Relaxed structures from a DFT study of these cases:
- bulk polar (Pca21) Hf0.5Zr0.5O2; ordered alloy, stress-free
- bulk bcc Mo; stress-free
- a shorted capacitor of polar (Pca21) Hf0.5Zr0.5O2 (001) between Mo(110) electrodes; 8 cation planes thick, ordered alloy, bcc Mo strained to fit the film, single domain

They can include metastable forms, forms that only their symmetry keeps from distorting, and reference structures, such as a clean host or a free molecule. Many lattices were held, and may come from another functional. Learned potentials proposed many of the starting structures, and made any amorphous part.

A periodic stack of film and electrode (21 Hf, 55 Mo, 96 O, 6 Si and 21 Zr atoms), relaxed in r2SCAN+rVV10 with its third lattice vector free:
199
Lattice="5.2453 0 0 0.0046 15.1053 0 -0.1567 2.8541 31.2253" pbc="T T T"
Hf 5.127 5.001 0.035
O 0.812 1.575 0.588
O 3.42 5.993 0.641
O 3.412 11.03 0.654
O 0.785 11.614 0.739
O 3.494 0.977 0.788
O 0.852 6.578 0.832
O 1.443 3.949 1.072
O 4.031 8.585 1.136
O 4.075 3.607 1.195
O 1.391 9.064 1.152
O 4.031 13.617 1.167
O 1.39 14.105 1.168
Hf 0.187 2.558 2.399
Zr 2.764 5.001 2.427
Zr 2.792 10.041 2.419
Hf 0.184 12.684 2.441
Hf 0.177 7.683 2.464
Zr 2.811 15.004 2.476
O 1.933 1.616 3.15
O 4.567 0.945 3.234
O 4.525 6.004 3.193
O 1.906 6.654 3.242
O 4.558 11.022 3.204
O 1.938 11.712 3.193
O 3.819 3.635 3.699
O 1.174 3.964 3.651
O 3.846 8.663 3.702
O 1.215 9.032 3.714
O 3.874 13.669 3.726
O 1.223 14.052 3.723
Zr 2.473 2.61 4.958
Hf 5.083 4.963 4.951
Zr 2.474 7.658 4.994
Hf 5.085 10.002 4.979
Zr 2.472 12.681 5
Hf 5.1 15.026 4.998
O 3.331 0.911 5.691
O 0.714 1.609 5.719
O 3.355 5.962 5.721
O 0.713 6.633 5.74
O 3.339 10.981 5.71
O 0.708 11.681 5.725
O 4.057 3.6 6.243
O 1.414 3.984 6.22
O 4.054 8.634 6.255
O 1.407 9.017 6.255
O 4.048 13.666 6.26
O 1.407 14.052 6.258
Hf 0.186 2.627 7.498
Zr 2.803 4.966 7.508
Hf 0.179 7.654 7.512
Zr 2.801 10.004 7.523
Hf 0.178 12.694 7.514
Zr 2.801 15.05 7.518
O 4.574 0.934 8.221
O 1.938 1.654 8.221
O 4.569 11.004 8.247
O 1.935 11.714 8.222
O 4.547 5.989 8.29
O 1.924 6.658 8.254
O 3.864 3.606 8.795
O 1.22 3.995 8.779
O 3.864 8.636 8.788
O 1.22 9.015 8.788
O 3.867 13.674 8.784
O 1.224 14.062 8.782
Hf 5.093 9.992 10.043
Zr 2.466 12.685 10.039
Hf 5.091 15.039 10.028
Zr 2.455 2.623 10.053
Hf 5.094 4.955 10.053
Zr 2.481 7.64 10.051
O 3.318 10.961 10.711
O 3.315 15.993 10.687
O 0.677 1.636 10.757
O 3.372 5.964 10.825
O 0.733 6.615 10.846
O 0.701 11.685 10.781
O 1.405 3.997 11.324
O 4.064 8.625 11.326
O 1.414 9 11.306
O 4.043 13.664 11.319
O 1.39 14.059 11.304
O 4.048 3.604 11.35
Zr 2.795 10.013 12.546
Zr 2.803 15.059 12.531
Hf 0.182 2.643 12.591
Zr 2.809 4.973 12.612
Hf 0.2 7.653 12.601
Hf 0.188 12.717 12.576
O 2.01 1.726 13.148
O 4.569 10.995 13.218
O 1.964 11.763 13.236
O 4.575 16.016 13.225
O 1.954 6.672 13.364
O 4.527 6.05 13.496
O 1.21 4.033 13.843
O 3.878 8.684 13.833
O 1.24 9.048 13.824
O 1.264 14.123 13.832
O 3.874 3.646 13.92
O 3.874 13.689 13.859
Hf 5.09 10.013 15.021
Zr 2.474 12.718 15.045
Hf 5.113 15.102 15.048
Zr 2.369 2.591 15.085
Hf 5.127 4.948 15.193
Zr 2.577 7.647 15.159
O 0.431 12.015 15.443
O 0.625 1.733 15.459
O 3.127 10.806 15.621
O 0.749 6.738 15.838
O 3.238 15.889 15.782
O 3.378 5.885 16.14
O 1.48 4.154 16.325
O 4.215 8.524 16.284
O 1.407 8.994 16.3
O 3.95 3.525 16.449
O 1.444 14.179 16.398
O 4.068 13.698 16.47
Si 0.198 12.651 17.03
Si 0.312 7.915 17.078
Si 2.826 15.008 17.22
Si 2.736 4.745 17.262
Si 2.88 10.657 17.354
O 1.802 11.953 17.423
O 4.466 11.346 17.577
Si 4.228 2.755 17.992
O 0.315 6.67 18.263
O 2.906 7.769 18.422
O 0.25 9.074 18.416
O 0.241 13.378 18.55
Mo 2.1 9.356 19.533
Mo 3.193 16.064 19.472
Mo 2.728 3.849 19.631
Mo 5.082 5.063 19.744
Mo 2.161 6.438 19.694
Mo 4.374 10.561 19.675
Mo 1.621 12.065 19.684
Mo 0.462 2.394 19.828
Mo 4.552 7.85 19.764
Mo 3.788 13.31 19.825
Mo 0.956 14.89 19.779
Mo 0.877 7.227 21.844
Mo 0.434 9.946 21.819
Mo 2.326 14.086 21.845
Mo 4.721 15.433 21.848
Mo 4.196 3.046 21.889
Mo 1.302 4.466 21.902
Mo 3.716 5.797 21.862
Mo 3.25 8.565 21.9
Mo 2.827 11.289 21.886
Mo -0.045 12.659 21.86
Mo 1.891 16.861 21.908
Mo 0.409 2.394 24.041
Mo -0.083 5.135 24.048
Mo 1.397 11.992 24.042
Mo 0.898 14.734 24.035
Mo 3.272 16.119 24.038
Mo 2.782 3.779 24.087
Mo 2.304 6.508 24.062
Mo 4.71 7.881 24.056
Mo 1.854 9.245 24.078
Mo 4.248 10.618 24.059
Mo 3.781 13.365 24.057
Mo 4.213 3.095 26.249
Mo 0.863 7.16 26.231
Mo 3.251 8.548 26.239
Mo 2.802 11.326 26.248
Mo 2.319 14.037 26.201
Mo 4.744 15.432 26.204
Mo 1.861 16.786 26.211
Mo 1.349 4.464 26.257
Mo 3.742 5.793 26.296
Mo 0.425 9.972 26.259
Mo -0.074 12.672 26.279
Mo 3.257 16.018 28.239
Mo 4.768 7.895 28.344
Mo 1.957 9.208 28.277
Mo 3.721 13.451 28.33
Mo 0.51 17.53 28.258
Mo 2.268 6.383 28.433
Mo 2.845 3.66 28.492
Mo 5.025 4.979 28.53
Mo 4.216 10.513 28.504
Mo 1.372 12.151 28.45
Mo 0.815 14.715 28.451
O 1.18 7.849 29.702
O 3.979 6.571 29.836
O 3.23 12.037 29.834
O 0.476 11.176 30.05
O 0.555 16.299 29.968
O 3.151 17.174 30.004
Zr 2.289 10.504 31.127
Zr 2.272 15.557 31.131
Hf 4.905 17.843 31.115
Zr 2.436 5.381 31.183
Hf 4.921 12.853 31.153

A periodic stack of film and electrode (21 Hf, 55 Mo, 96 O, 6 Si and 21 Zr atoms), relaxed in r2SCAN+rVV10 with its third lattice vector free:
199
Lattice="5.2453 0 0 0.0046 15.1053 0 0.4047 -3.3291 31.4752" pbc="T T T"
Si 2.793 7.789 0.051
Si 2.04 12.207 0.054
Si 4.488 0.392 0.225
Si 4.954 5.452 0.383
O 3.075 1.168 0.638
O 0.475 1.406 0.604
O 0.545 11.5 0.655
O 3.772 6.609 0.76
O 3.218 11.166 0.761
O 1.752 3.408 1.118
O 4.363 4.143 1.125
O 1.006 6.055 1.111
O 1.854 13.474 1.174
O 4.452 14.218 1.192
O 2.003 8.443 1.295
O 4.686 9.257 1.386
Hf 0.112 2.684 2.423
Zr 2.674 5.018 2.373
Hf 0.156 12.689 2.401
Zr 2.691 -0.12 2.46
Hf 0.272 7.665 2.467
Zr 2.874 10.01 2.526
O 4.383 1.04 3.175
O 1.732 1.547 3.183
O 4.442 6.057 3.237
O 1.809 11.631 3.233
O 4.462 11.143 3.342
O 1.864 6.591 3.378
O 3.752 3.629 3.579
O 1.14 4.02 3.593
O 3.788 13.688 3.633
O 1.135 14.061 3.624
O 3.896 8.629 3.732
O 1.243 9.039 3.708
Hf 5.043 -0.03 4.928
Zr 2.436 2.6 4.919
Hf 5.056 5.04 4.941
Zr 2.484 7.663 5.043
Hf 5.104 10.006 5.011
Zr 2.457 12.639 4.971
O 3.296 0.925 5.654
O 0.668 1.621 5.678
O 3.349 5.981 5.743
O 3.34 10.995 5.748
O 0.697 6.651 5.775
O 0.72 11.67 5.768
O 4.038 3.61 6.165
O 1.403 3.986 6.167
O 4.051 13.686 6.192
O 1.4 14.059 6.184
O 4.057 8.661 6.28
O 1.405 9.031 6.266
Zr 2.77 -0.047 7.489
Hf 0.151 2.646 7.467
Zr 2.772 4.972 7.498
Hf 0.167 7.664 7.549
Hf 0.163 12.723 7.503
Zr 2.788 10.024 7.556
O 4.546 0.943 8.179
O 1.914 1.671 8.157
O 4.535 5.98 8.242
O 1.928 6.693 8.224
O 4.542 11.043 8.28
O 1.908 11.724 8.252
O 3.843 3.605 8.738
O 1.192 4.013 8.739
O 3.844 13.688 8.749
O 3.851 8.656 8.81
O 1.212 9.045 8.802
O 1.206 14.085 8.753
Hf 5.06 -0.049 10.014
Zr 2.428 2.633 10.018
Hf 5.056 4.972 10.029
Zr 2.447 7.649 10.067
Hf 5.08 10.009 10.056
Zr 2.465 12.709 10.052
O 3.278 0.896 10.656
O 0.655 1.663 10.689
O 3.295 5.935 10.718
O 0.651 6.693 10.728
O 3.351 11.013 10.809
O 0.709 11.68 10.812
O 1.376 -1.029 11.287
O 3.999 3.595 11.285
O 1.359 4.021 11.285
O 4.033 8.656 11.338
O 1.385 9.041 11.34
O 4.037 13.674 11.292
Zr 2.786 -0.01 12.545
Hf 5.407 2.659 12.546
Zr 2.784 4.965 12.578
Hf 0.166 7.657 12.579
Zr 2.793 9.996 12.59
Hf 0.184 12.72 12.569
O 4.607 0.894 13.143
O 1.955 1.729 13.138
O 4.57 5.939 13.208
O 1.954 6.744 13.173
O 1.934 11.722 13.265
O 4.481 11.109 13.542
O 3.903 -1.41 13.81
O 1.26 -1.037 13.81
O 3.864 3.571 13.827
O 1.211 4.039 13.835
O 3.876 8.652 13.87
O 1.233 9.06 13.89
Hf 5.05 -0.019 15.034
Zr 2.567 12.707 15.049
Zr 2.383 2.663 15.098
Hf 5.007 4.955 15.098
Zr 2.399 7.571 15.105
Hf 5.081 9.92 15.156
O 3.213 0.862 15.518
O 0.598 1.703 15.587
O 3.18 5.82 15.589
O 0.574 6.713 15.684
O 1.077 11.48 15.807
O 1.355 -1.135 16.24
O 4.001 -1.347 16.417
O 3.906 3.537 16.395
O 1.201 4.06 16.41
O 3.894 8.622 16.368
O 3.85 11.243 16.389
O 1.313 8.948 16.512
Hf 5.445 12.581 17.346
Zr 2.688 0.05 17.52
Hf 5.344 2.626 17.589
Zr 2.739 4.782 17.683
Hf 5.291 7.664 17.656
Zr 2.757 9.913 17.672
O 4.58 0.803 17.94
O 2.005 1.93 17.853
O 4.093 6.156 18.057
O 1.449 6.321 18.432
O 1.652 11.464 18.427
O 1.143 -1.076 18.673
Mo 4.712 0.804 20.035
Mo 2.018 2.268 19.995
Mo 1.404 4.901 20.147
Mo 1.299 7.672 20.145
Mo 3.68 9.004 20.147
Mo 0.687 10.299 20.061
Mo 4.324 3.547 20.172
Mo 3.997 6.299 20.168
Mo 3.023 11.796 20.156
Mo 5.252 -1.966 20.289
Mo 2.418 -0.583 20.3
Mo 3.931 -1.271 22.326
Mo 1.047 0.137 22.295
Mo 3.436 1.494 22.269
Mo 0.592 2.819 22.262
Mo 2.96 4.226 22.29
Mo 5.382 5.606 22.292
Mo 2.528 6.967 22.293
Mo 4.939 8.338 22.321
Mo 2.063 9.729 22.291
Mo 4.451 11.065 22.288
Mo 1.565 12.426 22.309
Mo 5.371 -1.971 24.493
Mo 2.483 -0.573 24.481
Mo 4.867 0.795 24.496
Mo 2.025 2.177 24.451
Mo 4.414 3.527 24.46
Mo 1.547 4.895 24.459
Mo 3.942 6.277 24.48
Mo 1.093 7.66 24.462
Mo 3.479 9.029 24.488
Mo 0.624 10.395 24.475
Mo 3.005 11.768 24.487
Mo 1.089 0.138 26.632
Mo 5.401 5.631 26.638
Mo 1.546 -2.653 26.687
Mo 3.936 -1.304 26.666
Mo 3.468 1.469 26.696
Mo 0.622 2.85 26.699
Mo 2.992 4.201 26.669
Mo 2.54 6.967 26.652
Mo 4.92 8.36 26.651
Mo 2.023 9.702 26.668
Mo 4.401 11.055 26.723
Mo 5.402 -1.814 28.724
Mo 4.455 3.652 28.748
Mo 3.99 6.333 28.662
Mo 4.848 0.695 28.752
Mo 1.964 2.122 28.845
Mo 1.437 4.949 28.836
Mo 0.692 10.42 28.793
Mo 2.962 11.681 28.818
Mo 2.508 -0.571 28.871
Mo 1.251 7.636 28.887
Mo 3.198 9.034 29.044
O 4.729 7.865 29.996
O 4.834 11.799 30.134
O 2.567 3.674 30.236
O 5.458 2.07 30.25
O 1.206 6.255 30.524
O 4.006 5.643 30.743
Si 2.309 -1.042 31.352
Si 5.121 6.891 31.45
